Relaxed structures: P3221 SiO2(10-10) on Pm-3m LaAlO3(110)

3 cells of SiO2(10-10) on 4 of LaAlO3(110), with [0001] along [1-10]; the film is strained by +3.3% and −0.8% in the plane and −0.4% along its normal. The learned potential PET-MAD placed the film on the substrate, for up to three pairs of terminations. DFT then relaxed up to 6 Å on each side of the interface, with the rest of the substrate held and the rest of the film rigid, and the same atoms of each slab alone.

The interface (28 Al, 28 La, 174 O and 45 Si atoms), relaxed in r2SCAN+rVV10:
275
Lattice="0 5.3384 0 -15.0994 0 0 0 0 53.76" pbc="T T F"
O -13.211 4.324 7.004
O -9.436 4.324 7.004
O -5.662 4.324 7.004
O -1.887 4.324 7.004
O -11.324 2.528 7.904
O -7.549 2.528 7.904
O -3.774 2.528 7.904
O 0.001 2.528 7.904
La -11.324 5.275 7.968
La -7.549 5.275 7.968
La -3.774 5.275 7.968
La 0.001 5.275 7.968
Al -13.21 2.824 8.078
Al -9.435 2.824 8.078
Al -5.661 2.824 8.078
Al -1.886 2.824 8.078
O -13.21 1.278 9.213
O -9.435 1.278 9.213
O -5.661 1.278 9.213
O -1.886 1.278 9.213
O -13.212 3.895 9.53
O -9.437 3.895 9.53
O -5.662 3.895 9.53
O -1.887 3.895 9.53
Al -13.211 0.003 10.688
O -11.324 0.019 10.688
Al -9.436 0.003 10.688
O -7.549 0.019 10.688
Al -5.661 0.003 10.688
O -3.775 0.019 10.688
Al -1.887 0.003 10.688
O 0 0.019 10.688
La -11.326 2.647 10.714
La -7.551 2.647 10.714
La -3.777 2.647 10.714
La -0.002 2.647 10.714
O -13.211 1.38 11.982
O -9.436 1.38 11.982
O -5.662 1.38 11.982
O -1.887 1.38 11.982
O -13.21 4.064 12.096
O -9.435 4.064 12.096
O -5.66 4.064 12.096
O -1.885 4.064 12.096
La -11.325 0 13.364
La -7.55 0 13.364
La -3.775 0 13.364
La 0 0 13.364
Al -13.212 2.669 13.364
O -11.325 2.669 13.364
Al -9.437 2.669 13.364
O -7.55 2.669 13.364
Al -5.662 2.669 13.364
O -3.775 2.669 13.364
Al -1.887 2.669 13.364
O 0 2.669 13.364
O -13.212 1.335 14.699
O -9.437 1.335 14.699
O -5.662 1.335 14.699
O -1.887 1.335 14.699
O -13.212 4.004 14.699
O -9.437 4.004 14.699
O -5.662 4.004 14.699
O -1.887 4.004 14.699
Al -13.212 0 16.033
O -11.325 0 16.033
Al -9.437 0 16.033
O -7.55 0 16.033
Al -5.662 0 16.033
O -3.775 0 16.033
Al -1.887 0 16.033
O 0 0 16.033
La -11.325 2.669 16.033
La -7.55 2.669 16.033
La -3.775 2.669 16.033
La 0 2.669 16.033
O -13.212 1.335 17.368
O -9.437 1.335 17.368
O -5.662 1.335 17.368
O -1.887 1.335 17.368
O -13.212 4.004 17.368
O -9.437 4.004 17.368
O -5.662 4.004 17.368
O -1.887 4.004 17.368
La -11.325 0 18.703
La -7.55 0 18.703
La -3.775 0 18.703
La 0 0 18.703
Al -13.212 2.669 18.703
O -11.325 2.669 18.703
Al -9.437 2.669 18.703
O -7.55 2.669 18.703
Al -5.662 2.669 18.703
O -3.775 2.669 18.703
Al -1.887 2.669 18.703
O 0 2.669 18.703
O -5.657 4.098 19.924
O -9.463 1.314 20.036
O -1.862 1.313 20.032
O -13.209 4.087 19.963
O -5.663 1.393 20.084
O -9.474 3.977 20.083
O -1.858 3.981 20.079
O -13.21 1.423 20.157
Al -5.671 5.31 21.339
O -15.08 0.008 21.393
O -11.336 0.016 21.397
Al -9.425 0.004 21.392
O -3.759 0.009 21.372
Al -1.896 0.009 21.389
La -7.538 2.644 21.423
La -11.26 2.667 21.373
La -3.793 2.652 21.402
La -0.059 2.671 21.371
Al -13.209 5.32 21.358
O -7.572 5.338 21.356
O -5.669 3.818 22.463
O -13.199 3.935 22.581
O -1.789 1.347 22.733
O -5.683 1.194 22.764
O -9.521 1.339 22.75
O -9.447 4.046 22.812
O -1.866 4.059 22.799
O -13.218 1.178 23.021
O -7.571 2.541 23.928
O -3.747 2.55 23.865
Al -13.211 2.778 23.934
La -3.886 0.019 24.026
O -11.353 2.739 24.01
O -15.074 2.768 23.986
La -11.233 5.301 23.961
La -0.086 5.304 23.956
La -7.46 0.008 24.067
Al -5.659 2.699 24.057
Al -1.919 2.683 24.136
Al -9.41 2.669 24.172
O -5.663 4.257 24.91
O -13.235 3.951 25.321
O -5.564 1.521 25.447
O -9.719 1.371 25.514
O -1.552 1.391 25.474
O -2.305 4.045 25.513
O -9.132 3.996 25.55
O -11.902 0.371 26.474
O -14.546 0.306 26.626
O -7.187 0.047 26.736
Si -13.19 4.726 26.717
Si -5.707 0.747 26.829
Si -10.463 1.067 26.914
Si -0.89 1.056 26.91
Si -8.471 4.414 26.976
Si -2.94 4.413 26.969
O -4.373 5.155 26.976
O -9.57 0.008 27.741
O -1.914 0.105 27.686
O -10.941 2.264 27.86
O -7.914 3.221 27.899
O -0.569 2.206 27.983
O -2.958 3.182 28
O -13.012 3.851 28.055
O -5.788 1.678 28.171
Si -6.745 2.744 28.921
Si -11.906 3.008 28.924
Si -1.692 2.871 28.965
O -5.818 3.936 29.541
O -10.894 4.005 29.646
O -0.775 4.022 29.608
O -12.635 2.059 30.021
O -7.588 2.119 30.147
O -2.436 2.103 30.158
O -8.768 5.193 30.742
O -3.76 5.219 30.713
O -13.802 5.195 30.754
Si -5.223 4.543 30.932
Si -10.232 4.566 30.982
Si -0.175 4.567 30.982
Si -12.743 0.974 31.259
Si -7.71 0.974 31.259
Si -2.677 0.974 31.259
O -11.279 0.333 31.491
O -6.246 0.333 31.491
O -1.213 0.333 31.491
O -10.137 3.362 32.046
O -5.104 3.362 32.046
O -0.071 3.362 32.046
O -13.278 1.586 32.652
O -8.245 1.586 32.652
O -3.212 1.586 32.652
Si -14.229 2.767 33.212
Si -9.196 2.767 33.212
Si -4.163 2.767 33.212
O -13.285 3.953 33.773
O -8.252 3.953 33.773
O -3.219 3.953 33.773
O -10.135 2.168 34.377
O -5.102 2.168 34.377
O -0.069 2.168 34.377
O -11.28 5.201 34.937
O -6.247 5.201 34.937
O -1.214 5.201 34.937
Si -12.745 4.559 35.167
Si -7.712 4.559 35.167
Si -2.679 4.559 35.167
Si -10.226 0.974 35.464
Si -5.193 0.974 35.464
Si -0.16 0.974 35.464
O -13.795 0.333 35.697
O -8.762 0.333 35.697
O -3.729 0.333 35.697
O -12.653 3.362 36.251
O -7.62 3.362 36.251
O -2.587 3.362 36.251
O -10.762 1.586 36.857
O -5.729 1.586 36.857
O -0.696 1.586 36.857
Si -11.713 2.767 37.417
Si -6.679 2.767 37.417
Si -1.646 2.767 37.417
O -10.768 3.953 37.979
O -5.735 3.953 37.979
O -0.702 3.953 37.979
O -12.651 2.168 38.583
O -7.618 2.168 38.583
O -2.585 2.168 38.583
O -13.797 5.201 39.142
O -8.764 5.201 39.142
O -3.73 5.201 39.142
Si -10.228 4.559 39.373
Si -5.195 4.559 39.373
Si -0.162 4.559 39.373
Si -12.743 0.974 39.67
Si -7.71 0.974 39.67
Si -2.677 0.974 39.67
O -11.279 0.333 39.902
O -6.246 0.333 39.902
O -1.213 0.333 39.902
O -10.137 3.362 40.457
O -5.104 3.362 40.457
O -0.071 3.362 40.457
O -13.273 1.594 41.065
O -8.24 1.594 41.065
O -3.207 1.594 41.065
Si -14.216 2.782 41.618
Si -9.183 2.782 41.618
Si -4.15 2.782 41.618
O -13.283 3.982 42.176
O -8.25 3.982 42.176
O -3.216 3.982 42.176
O -10.113 2.208 42.804
O -5.08 2.208 42.804
O -0.047 2.208 42.804
O -11.368 5.317 43.395
O -6.335 5.317 43.395
O -1.302 5.317 43.395
Si -12.798 4.596 43.586
Si -7.765 4.596 43.586
Si -2.732 4.596 43.586
Si -10.265 1.038 43.91
Si -5.231 1.038 43.91
Si -0.198 1.038 43.91
O -13.892 0.295 44.145
O -8.859 0.295 44.145
O -3.825 0.295 44.145
O -12.609 3.363 44.634
O -7.576 3.363 44.634
O -2.543 3.363 44.634
O -10.715 1.73 45.303
O -5.682 1.73 45.303
O -0.649 1.73 45.303
Si -11.418 3.112 45.703
Si -6.385 3.112 45.703
Si -1.352 3.112 45.703
O -10.989 4.081 46.776
O -5.956 4.081 46.776
O -0.923 4.081 46.776

The strained slab of P3221 SiO2(10-10) alone (90 O and 45 Si atoms), relaxed in r2SCAN+rVV10:
135
Lattice="0 5.3384 0 -15.0994 0 0 0 0 34.56" pbc="T T F"
O -6.229 1.958 6.917
O -0.21 2.428 7.013
O -9.412 2.647 7.432
O -11.716 0.712 7.477
O -7.04 4.746 7.468
O -1.818 0.213 7.563
Si -6.095 0.739 7.84
Si -0.514 1.239 7.92
Si -10.173 1.317 8.044
Si -8.377 3.964 7.954
O -4.519 5.323 7.99
O -9.419 5.244 8.081
O -14.301 0.169 8.176
Si -3.065 4.833 8.182
Si -12.802 5.107 8.158
O -12.466 3.75 8.924
O -2.765 3.585 9.113
O -7.977 3.398 9.391
O -6.252 1.284 9.455
O -0.94 1.6 9.486
O -10.755 1.734 9.513
Si -11.69 2.886 10.137
Si -6.777 2.652 10.155
Si -1.729 2.824 10.15
O -5.668 3.755 10.683
O -0.706 3.943 10.711
O -10.772 4.025 10.752
O -12.649 2.149 11.23
O -2.613 2.201 11.348
O -7.609 2.24 11.475
O -3.754 5.213 11.844
O -13.807 5.208 11.862
O -8.764 5.212 11.871
Si -5.226 4.515 12.059
Si -10.203 4.575 12.143
Si -0.175 4.552 12.105
Si -12.747 0.97 12.407
Si -7.714 0.97 12.407
Si -2.681 0.97 12.407
O -11.283 0.33 12.639
O -6.25 0.33 12.639
O -1.217 0.33 12.639
O -10.141 3.358 13.194
O -5.108 3.358 13.194
O -0.075 3.358 13.194
O -13.283 1.582 13.8
O -8.25 1.582 13.8
O -3.216 1.582 13.8
Si -14.233 2.763 14.36
Si -9.2 2.763 14.36
Si -4.167 2.763 14.36
O -13.289 3.949 14.922
O -8.256 3.949 14.922
O -3.223 3.949 14.922
O -10.139 2.165 15.526
O -5.106 2.165 15.526
O -0.073 2.165 15.526
O -11.284 5.197 16.085
O -6.251 5.197 16.085
O -1.218 5.197 16.085
Si -12.749 4.555 16.316
Si -7.716 4.555 16.316
Si -2.683 4.555 16.316
Si -10.231 0.97 16.613
Si -5.198 0.97 16.613
Si -0.165 0.97 16.613
O -13.8 0.33 16.845
O -8.767 0.33 16.845
O -3.733 0.33 16.845
O -12.658 3.358 17.4
O -7.625 3.358 17.4
O -2.592 3.358 17.4
O -10.766 1.582 18.006
O -5.733 1.582 18.006
O -0.7 1.582 18.006
Si -11.717 2.763 18.566
Si -6.684 2.763 18.566
Si -1.651 2.763 18.566
O -10.773 3.949 19.128
O -5.739 3.949 19.128
O -0.706 3.949 19.128
O -12.656 2.165 19.731
O -7.623 2.165 19.731
O -2.59 2.165 19.731
O -13.801 5.197 20.291
O -8.768 5.197 20.291
O -3.735 5.197 20.291
Si -10.233 4.555 20.521
Si -5.199 4.555 20.521
Si -0.166 4.555 20.521
Si -12.747 0.97 20.819
Si -7.714 0.97 20.819
Si -2.681 0.97 20.819
O -11.283 0.33 21.051
O -6.25 0.33 21.051
O -1.217 0.33 21.051
O -10.141 3.358 21.605
O -5.108 3.358 21.605
O -0.075 3.358 21.605
O -13.278 1.591 22.213
O -8.245 1.591 22.213
O -3.211 1.591 22.213
Si -14.221 2.778 22.767
Si -9.188 2.778 22.767
Si -4.155 2.778 22.767
O -13.287 3.978 23.325
O -8.254 3.978 23.325
O -3.221 3.978 23.325
O -10.118 2.204 23.952
O -5.085 2.204 23.952
O -0.051 2.204 23.952
O -11.373 5.313 24.543
O -6.34 5.313 24.543
O -1.307 5.313 24.543
Si -12.802 4.593 24.734
Si -7.769 4.593 24.734
Si -2.736 4.593 24.734
Si -10.269 1.034 25.059
Si -5.236 1.034 25.059
Si -0.203 1.034 25.059
O -13.896 0.292 25.294
O -8.863 0.292 25.294
O -3.83 0.292 25.294
O -12.614 3.359 25.783
O -7.581 3.359 25.783
O -2.548 3.359 25.783
O -10.719 1.726 26.452
O -5.686 1.726 26.452
O -0.653 1.726 26.452
Si -11.423 3.108 26.852
Si -6.39 3.108 26.852
Si -1.357 3.108 26.852
O -10.993 4.077 27.924
O -5.96 4.077 27.924
O -0.927 4.077 27.924

The interface (28 Al, 28 La, 174 O and 45 Si atoms), relaxed in r2SCAN+rVV10:
275
Lattice="0 5.3384 0 -15.0994 0 0 0 0 53.76" pbc="T T F"
O -13.211 4.324 7.202
O -9.436 4.324 7.202
O -5.662 4.324 7.202
O -1.887 4.324 7.202
O -11.324 2.528 8.103
O -7.549 2.528 8.103
O -3.774 2.528 8.103
O 0.001 2.528 8.103
La -11.324 5.275 8.167
La -7.549 5.275 8.167
La -3.774 5.275 8.167
La 0.001 5.275 8.167
Al -13.21 2.824 8.276
Al -9.435 2.824 8.276
Al -5.661 2.824 8.276
Al -1.886 2.824 8.276
O -13.21 1.278 9.411
O -9.435 1.278 9.411
O -5.661 1.278 9.411
O -1.886 1.278 9.411
O -13.212 3.895 9.728
O -9.437 3.895 9.728
O -5.662 3.895 9.728
O -1.887 3.895 9.728
Al -13.211 0.003 10.886
O -11.324 0.019 10.887
Al -9.436 0.003 10.886
O -7.549 0.019 10.887
Al -5.661 0.003 10.886
O -3.775 0.019 10.887
Al -1.887 0.003 10.886
O 0 0.019 10.887
La -11.326 2.647 10.912
La -7.551 2.647 10.912
La -3.777 2.647 10.912
La -0.002 2.647 10.912
O -13.211 1.38 12.18
O -9.436 1.38 12.18
O -5.662 1.38 12.18
O -1.887 1.38 12.18
O -13.21 4.064 12.295
O -9.435 4.064 12.295
O -5.66 4.064 12.295
O -1.885 4.064 12.295
La -11.325 0 13.563
La -7.55 0 13.563
La -3.775 0 13.563
La 0 0 13.563
Al -13.212 2.669 13.563
O -11.325 2.669 13.563
Al -9.437 2.669 13.563
O -7.55 2.669 13.563
Al -5.662 2.669 13.563
O -3.775 2.669 13.563
Al -1.887 2.669 13.563
O 0 2.669 13.563
O -13.212 1.335 14.897
O -9.437 1.335 14.897
O -5.662 1.335 14.897
O -1.887 1.335 14.897
O -13.212 4.004 14.897
O -9.437 4.004 14.897
O -5.662 4.004 14.897
O -1.887 4.004 14.897
Al -13.212 0 16.232
O -11.325 0 16.232
Al -9.437 0 16.232
O -7.55 0 16.232
Al -5.662 0 16.232
O -3.775 0 16.232
Al -1.887 0 16.232
O 0 0 16.232
La -11.325 2.669 16.232
La -7.55 2.669 16.232
La -3.775 2.669 16.232
La 0 2.669 16.232
O -13.212 1.335 17.566
O -9.437 1.335 17.566
O -5.662 1.335 17.566
O -1.887 1.335 17.566
O -13.212 4.004 17.566
O -9.437 4.004 17.566
O -5.662 4.004 17.566
O -1.887 4.004 17.566
La -11.325 0 18.901
La -7.55 0 18.901
La -3.775 0 18.901
La 0 0 18.901
Al -13.212 2.669 18.901
O -11.325 2.669 18.901
Al -9.437 2.669 18.901
O -7.55 2.669 18.901
Al -5.662 2.669 18.901
O -3.775 2.669 18.901
Al -1.887 2.669 18.901
O 0 2.669 18.901
O -5.675 4.136 20.096
O -1.858 1.292 20.2
O -13.201 1.331 20.256
O -9.483 1.334 20.255
O -5.653 1.442 20.328
O -13.216 3.997 20.259
O -9.439 3.995 20.257
O -1.876 3.958 20.298
La -3.758 2.645 21.54
Al -9.435 0.005 21.599
O -7.558 0.043 21.552
Al -5.665 0.002 21.558
O -3.769 0.024 21.557
Al -1.888 0.007 21.594
O 0.001 0.009 21.618
La -11.313 2.67 21.574
La -7.555 2.672 21.553
La -0.01 2.655 21.576
Al -13.212 5.332 21.599
O -11.324 5.284 21.631
O -5.627 3.828 22.583
O -13.162 1.306 22.943
O -1.888 1.373 22.853
O -9.499 1.326 22.97
O -13.266 4.053 22.971
O -9.374 4.062 22.96
O -1.881 4.093 23.043
O -5.725 1.156 23.107
O -3.856 2.511 24.097
O -0.035 2.541 24.137
Al -13.217 2.669 24.147
O -7.477 2.72 24.109
O -11.301 2.816 24.144
Al -5.656 2.843 24.066
Al -1.922 2.634 24.181
Al -9.404 2.698 24.192
La -0.015 0.02 24.345
La -11.296 5.304 24.34
La -7.534 5.331 24.327
La -3.78 5.315 24.315
O -5.622 4.326 25.145
O -1.951 1.289 25.633
O -12.973 1.42 25.597
O -13.504 3.877 25.629
O -9.034 1.528 25.686
O -2.325 3.725 25.703
O -9.393 3.973 25.685
Si -2.594 2.41 26.646
Si -13.244 2.635 26.661
Si -8.806 2.819 26.685
O -4.04 1.758 27.179
O -7.361 3.368 27.277
O -14.4 2.047 27.627
O -12.062 3.186 27.604
O -9.512 2.341 28.06
O -1.945 2.852 28.06
O -5.664 5.249 28.098
O -0.62 5.185 28.177
O -10.697 5.323 28.25
Si -4.409 0.842 28.507
Si -6.942 4.349 28.517
Si -14.552 0.842 28.699
Si -11.895 4.345 28.716
O -8.141 0.075 28.773
Si -9.511 0.919 28.83
Si -1.824 4.287 28.798
O -3.16 5.188 28.799
O -13.214 5.28 28.878
O -4.765 1.684 29.865
O -6.615 3.512 29.879
O -14.944 1.561 30.086
O -11.545 3.548 30.064
O -9.792 1.399 30.339
O -1.474 3.81 30.287
Si -5.574 2.72 30.855
Si -10.53 2.694 30.976
Si -0.485 2.747 30.978
O -14.401 3.686 31.533
O -9.438 3.747 31.517
O -4.511 3.762 31.519
O -11.397 2.009 32.121
O -6.364 2.009 32.121
O -1.33 2.009 32.121
O -12.542 5.042 32.681
O -7.509 5.042 32.681
O -2.476 5.042 32.681
Si -14.007 4.4 32.911
Si -8.973 4.4 32.911
Si -3.94 4.4 32.911
Si -11.488 0.815 33.209
Si -6.455 0.815 33.209
Si -1.422 0.815 33.209
O -15.057 0.174 33.441
O -10.024 0.174 33.441
O -4.991 0.174 33.441
O -13.915 3.203 33.995
O -8.882 3.203 33.995
O -3.849 3.203 33.995
O -12.024 1.427 34.601
O -6.99 1.427 34.601
O -1.957 1.427 34.601
Si -12.974 2.608 35.161
Si -7.941 2.608 35.161
Si -2.908 2.608 35.161
O -12.03 3.794 35.723
O -6.997 3.794 35.723
O -1.964 3.794 35.723
O -13.913 2.009 36.327
O -8.88 2.009 36.327
O -3.847 2.009 36.327
O -15.058 5.042 36.887
O -10.025 5.042 36.887
O -4.992 5.042 36.887
Si -11.49 4.4 37.117
Si -6.457 4.4 37.117
Si -1.424 4.4 37.117
Si -14.005 0.815 37.414
Si -8.972 0.815 37.414
Si -3.938 0.815 37.414
O -12.541 0.174 37.646
O -7.508 0.174 37.646
O -2.474 0.174 37.646
O -11.399 3.203 38.201
O -6.365 3.203 38.201
O -1.332 3.203 38.201
O -14.54 1.427 38.807
O -9.507 1.427 38.807
O -4.474 1.427 38.807
Si -10.458 2.608 39.367
Si -5.425 2.608 39.367
Si -0.392 2.608 39.367
O -14.546 3.794 39.929
O -9.513 3.794 39.929
O -4.48 3.794 39.929
O -11.397 2.009 40.533
O -6.364 2.009 40.533
O -1.33 2.009 40.533
O -12.542 5.042 41.092
O -7.509 5.042 41.092
O -2.476 5.042 41.092
Si -14.007 4.4 41.322
Si -8.973 4.4 41.322
Si -3.94 4.4 41.322
Si -11.487 0.823 41.623
Si -6.454 0.823 41.623
Si -1.421 0.823 41.623
O -15.063 0.162 41.872
O -10.03 0.162 41.872
O -4.997 0.162 41.872
O -13.941 3.175 42.384
O -8.908 3.175 42.384
O -3.875 3.175 42.384
O -11.981 1.495 43.004
O -6.948 1.495 43.004
O -1.915 1.495 43.004
Si -12.995 2.614 43.569
Si -7.962 2.614 43.569
Si -2.929 2.614 43.569
O -12.299 3.89 44.242
O -7.266 3.89 44.242
O -2.233 3.89 44.242
O -13.951 1.841 44.654
O -8.918 1.841 44.654
O -3.885 1.841 44.654
O -10.616 0.029 45.525
O -5.582 0.029 45.525
O -0.549 0.029 45.525
Si -14.206 0.595 45.574
Si -9.173 0.595 45.574
Si -4.14 0.595 45.574
Si -11.773 4.184 45.803
Si -6.74 4.184 45.803
Si -1.707 4.184 45.803
O -13.056 5.182 46.325
O -8.022 5.182 46.325
O -2.989 5.182 46.325
O -11.356 2.952 46.606
O -6.323 2.952 46.606
O -1.29 2.952 46.606

The strained slab of P3221 SiO2(10-10) alone (90 O and 45 Si atoms), relaxed in r2SCAN+rVV10:
135
Lattice="0 5.3384 0 -15.0994 0 0 0 0 34.56" pbc="T T F"
O -7.332 1.408 7.024
O -1.971 1.15 7.364
O -11.838 1.07 7.603
Si -7.719 2.345 8.14
Si -12.522 2.195 8.342
Si -2.537 2.231 8.252
O -11.982 3.678 8.586
O -6.982 3.702 8.576
O -1.917 3.668 8.577
O -3.804 2.025 9.243
O -13.849 2.006 9.251
O -8.847 2.055 9.267
O -5.077 5.088 9.73
O -10.081 5.085 9.778
O -0.038 5.085 9.761
Si -11.51 4.382 9.963
Si -6.497 4.369 9.964
Si -1.459 4.366 9.961
Si -14.046 0.783 10.313
Si -9.008 0.815 10.306
Si -3.992 0.792 10.292
O -12.614 0.075 10.536
O -7.566 0.117 10.497
O -2.558 0.081 10.5
O -11.369 3.177 11.053
O -6.347 3.192 11.068
O -1.314 3.18 11.062
O -14.54 1.416 11.713
O -9.495 1.421 11.721
O -4.484 1.412 11.699
Si -10.446 2.617 12.251
Si -5.416 2.614 12.25
Si -0.382 2.615 12.251
O -14.546 3.809 12.811
O -9.514 3.813 12.812
O -4.474 3.803 12.811
O -11.398 2.03 13.416
O -6.364 2.03 13.416
O -1.331 2.03 13.416
O -12.543 5.063 13.976
O -7.51 5.063 13.976
O -2.477 5.063 13.976
Si -14.008 4.421 14.206
Si -8.974 4.421 14.206
Si -3.941 4.421 14.206
Si -11.489 0.836 14.503
Si -6.456 0.836 14.503
Si -1.423 0.836 14.503
O -15.058 0.195 14.735
O -10.025 0.195 14.735
O -4.992 0.195 14.735
O -13.916 3.224 15.29
O -8.883 3.224 15.29
O -3.85 3.224 15.29
O -12.024 1.448 15.896
O -6.991 1.448 15.896
O -1.958 1.448 15.896
Si -12.975 2.629 16.456
Si -7.942 2.629 16.456
Si -2.909 2.629 16.456
O -12.031 3.815 17.018
O -6.998 3.815 17.018
O -1.965 3.815 17.018
O -13.914 2.03 17.622
O -8.881 2.03 17.622
O -3.848 2.03 17.622
O -15.059 5.063 18.181
O -10.026 5.063 18.181
O -4.993 5.063 18.181
Si -11.491 4.421 18.412
Si -6.458 4.421 18.412
Si -1.425 4.421 18.412
Si -14.006 0.836 18.709
Si -8.973 0.836 18.709
Si -3.939 0.836 18.709
O -12.541 0.195 18.941
O -7.508 0.195 18.941
O -2.475 0.195 18.941
O -11.399 3.224 19.496
O -6.366 3.224 19.496
O -1.333 3.224 19.496
O -14.541 1.448 20.102
O -9.508 1.448 20.102
O -4.475 1.448 20.102
Si -10.459 2.629 20.662
Si -5.426 2.629 20.662
Si -0.392 2.629 20.662
O -14.547 3.815 21.223
O -9.514 3.815 21.223
O -4.481 3.815 21.223
O -11.398 2.03 21.827
O -6.364 2.03 21.827
O -1.331 2.03 21.827
O -12.543 5.063 22.387
O -7.51 5.063 22.387
O -2.477 5.063 22.387
Si -14.007 4.421 22.617
Si -8.974 4.421 22.617
Si -3.941 4.421 22.617
Si -11.488 0.844 22.918
Si -6.455 0.844 22.918
Si -1.422 0.844 22.918
O -15.064 0.183 23.166
O -10.031 0.183 23.166
O -4.998 0.183 23.166
O -13.942 3.196 23.679
O -8.909 3.196 23.679
O -3.876 3.196 23.679
O -11.982 1.517 24.299
O -6.949 1.517 24.299
O -1.915 1.517 24.299
Si -12.996 2.635 24.863
Si -7.963 2.635 24.863
Si -2.93 2.635 24.863
O -12.3 3.911 25.536
O -7.267 3.911 25.536
O -2.234 3.911 25.536
O -13.952 1.862 25.948
O -8.918 1.862 25.948
O -3.885 1.862 25.948
O -10.617 0.05 26.82
O -5.583 0.05 26.82
O -0.55 0.05 26.82
Si -14.207 0.616 26.869
Si -9.174 0.616 26.869
Si -4.141 0.616 26.869
Si -11.774 4.205 27.098
Si -6.741 4.205 27.098
Si -1.708 4.205 27.098
O -13.056 5.204 27.62
O -8.023 5.204 27.62
O -2.99 5.204 27.62
O -11.357 2.973 27.901
O -6.324 2.973 27.901
O -1.291 2.973 27.901
